Relaxed surfaces of MgTiO3 (R-3)

Miller indices refer to the conventional cell with roughly a = 5.1 Å, c = 13.9 Å. A slab's termination, or an adsorbate's site, needn't be the most stable one. Unless it was free, the lattice is the bulk crystal's, which may come from another functional.

A (10-14) slab with H added as an adsorbate (1 H, 6 Mg, 18 O and 6 Ti atoms, net moment 1 μB), relaxed in r2SCAN+U with the first 9 atoms held:
31
Lattice="5.0608 0 0 0 7.453 0 0 0 22.6767" pbc="T T F"
O 1.506 5.872 6.158
O 4.247 6.926 6.822
O 0.629 3.204 6.864
Ti 0.161 4.974 7.132
Mg 0.08 1.207 7.318
Ti 2.618 6.449 7.454
O 1.931 0.816 7.847
Mg 2.41 2.873 7.751
O 3.395 4.617 7.772
O 1.003 5.508 8.656
O 4.059 1.943 8.838
O 3.263 6.685 9.524
O 1.682 2.882 9.646
Ti 2.559 0.908 9.819
Mg 2.532 4.746 9.87
Mg 0.006 6.147 10.318
Ti 5.042 2.56 10.356
O 0.875 0.549 10.554
O 4.317 4.213 10.634
O 3.526 1.493 11.358
O 1.527 5.308 11.521
O 0.609 2.626 12.317
Mg 0.113 0.631 12.402
O 4.301 6.341 12.429
Ti 5.038 4.499 12.739
Mg 2.471 2.35 12.8
Ti 2.506 5.736 13.034
O 3.394 3.954 13.403
O 1.893 0.417 13.527
O 0.994 5.003 14.082
H 1.625 0.32 14.45

A (10-14) slab with H added as an adsorbate (1 H, 6 Mg, 18 O and 6 Ti atoms, net moment 1 μB), relaxed in r2SCAN+U with the first 9 atoms held:
31
Lattice="5.0608 0 0 0 7.453 0 0 0 22.6767" pbc="T T F"
O 1.506 5.872 6.158
O 4.247 6.926 6.822
O 0.629 3.204 6.864
Ti 0.161 4.974 7.132
Mg 0.08 1.207 7.318
Ti 2.618 6.449 7.454
O 1.931 0.816 7.847
Mg 2.41 2.873 7.751
O 3.395 4.617 7.772
O 1.043 5.485 8.644
O 4.011 1.933 8.801
O 3.256 6.694 9.555
O 1.729 2.919 9.696
Ti 2.582 0.949 9.805
Mg 2.548 4.763 9.917
Mg 0.045 6.184 10.156
Ti 0.006 2.544 10.374
O 0.853 0.543 10.502
O 4.306 4.398 10.769
O 3.541 1.481 11.387
O 1.463 5.447 11.589
Mg 0.125 0.639 12.38
O 0.611 2.603 12.453
Ti 4.93 4.301 12.631
Mg 2.461 2.166 12.911
O 4.183 6.477 13.024
Ti 2.218 5.899 13.178
O 3.29 3.967 13.329
O 1.802 0.235 13.386
H 4.74 6.24 13.804
O 0.915 5.047 14.093

A (10-14) slab with H added as an adsorbate (1 H, 6 Mg, 18 O and 6 Ti atoms, net moment 1 μB), relaxed in r2SCAN+U with the first 9 atoms held:
31
Lattice="5.0608 0 0 0 7.453 0 0 0 22.6767" pbc="T T F"
O 1.506 5.872 6.158
O 4.247 6.926 6.822
O 0.629 3.204 6.864
Ti 0.161 4.974 7.132
Mg 0.08 1.207 7.318
Ti 2.618 6.449 7.454
O 1.931 0.816 7.847
Mg 2.41 2.873 7.751
O 3.395 4.617 7.772
O 1.007 5.494 8.657
O 4.047 1.957 8.842
O 3.26 6.681 9.532
O 1.672 2.901 9.64
Ti 2.544 0.91 9.806
Mg 2.538 4.749 9.904
Mg 0.011 6.143 10.273
Ti 5.054 2.557 10.382
O 0.839 0.548 10.514
O 4.302 4.226 10.754
O 3.516 1.443 11.346
O 1.523 5.472 11.508
O 0.645 2.564 12.242
Mg 0.031 0.62 12.434
O 4.166 6.294 12.65
Mg 2.426 2.114 12.848
Ti 0.063 4.424 12.786
Ti 2.343 6.146 13.011
O 1.745 0.336 13.403
O 3.618 3.367 13.741
O 1.399 4.944 14.03
H 3.061 3.855 14.365

A (10-14) slab with H added as an adsorbate (1 H, 6 Mg, 18 O and 6 Ti atoms, net moment 1 μB), relaxed in r2SCAN+U with the first 9 atoms held:
31
Lattice="5.0608 0 0 0 7.453 0 0 0 22.6767" pbc="T T F"
O 1.506 5.872 6.158
O 4.247 6.926 6.822
O 0.629 3.204 6.864
Ti 0.161 4.974 7.132
Mg 0.08 1.207 7.318
Ti 2.618 6.449 7.454
O 1.931 0.816 7.847
Mg 2.41 2.873 7.751
O 3.395 4.617 7.772
O 1.009 5.495 8.656
O 4.045 1.956 8.843
O 3.258 6.68 9.536
O 1.668 2.898 9.645
Ti 2.54 0.908 9.805
Mg 2.534 4.749 9.907
Mg 0.01 6.142 10.269
Ti 5.05 2.558 10.384
O 0.835 0.55 10.511
O 4.302 4.231 10.75
O 3.512 1.441 11.346
O 1.516 5.472 11.511
O 0.632 2.563 12.25
Mg 0.021 0.616 12.432
O 4.157 6.292 12.668
Mg 2.417 2.113 12.843
Ti 0.054 4.425 12.792
Ti 2.334 6.146 13.014
O 1.736 0.336 13.397
O 3.597 3.384 13.727
O 1.398 4.938 14.036
H 3.003 3.886 14.306

A (10-14) slab (6 Mg, 18 O and 6 Ti atoms), relaxed in r2SCAN+U with the first 9 atoms held:
30
Lattice="5.0608 0 0 0 7.453 0 0 0 22.6767" pbc="T T F"
O 1.506 5.872 6.158
O 4.247 6.926 6.822
O 0.629 3.204 6.864
Ti 0.161 4.974 7.132
Mg 0.08 1.207 7.318
Ti 2.618 6.449 7.454
O 1.931 0.816 7.847
Mg 2.41 2.873 7.751
O 3.395 4.617 7.772
O 1.005 5.502 8.658
O 4.052 1.948 8.833
O 3.25 6.683 9.529
O 1.679 2.881 9.655
Ti 2.547 0.908 9.823
Mg 2.532 4.742 9.886
Mg 5.052 6.149 10.292
Ti 5.037 2.531 10.355
O 0.844 0.558 10.523
O 4.333 4.208 10.65
O 3.532 1.49 11.344
O 1.518 5.389 11.52
O 0.593 2.622 12.331
Mg 0.112 0.566 12.426
O 4.189 6.273 12.409
Ti 4.966 4.443 12.724
Mg 2.444 2.231 12.858
Ti 2.362 5.917 13.047
O 1.895 0.235 13.314
O 3.338 3.964 13.356
O 1.018 5.019 14.021
